Relaxed surfaces of TiRhBi3 (Cmmm)

Miller indices refer to the conventional cell with roughly a = 8.8 Å, b = 13.7 Å, c = 4.1 Å. A slab's termination, or an adsorbate's site, needn't be the most stable one. Unless it was free, the lattice is the bulk crystal's, which may come from another functional.

A (010) slab (12 Bi, 4 Rh and 4 Ti atoms), relaxed in r2SCAN+rVV10:
20
Lattice="4.0653 0 0 0 9.1077 0 0 0 25.6505" pbc="T T F"
Bi 0 0 7.4
Bi 2.033 2.941 7.72
Bi 2.033 6.167 7.72
Ti 0 4.554 9.42
Ti 2.033 0 9.46
Rh 0 1.963 9.455
Rh 0 7.145 9.455
Bi 2.033 2.944 11.144
Bi 2.033 6.164 11.144
Bi 0 0 11.517
Bi 0 4.554 14.134
Bi 2.033 1.61 14.507
Bi 2.033 7.498 14.507
Ti 0 0 16.23
Rh 0 2.591 16.196
Ti 2.033 4.554 16.19
Rh 0 6.517 16.196
Bi 2.033 1.613 17.93
Bi 2.033 7.495 17.93
Bi 0 4.554 18.251
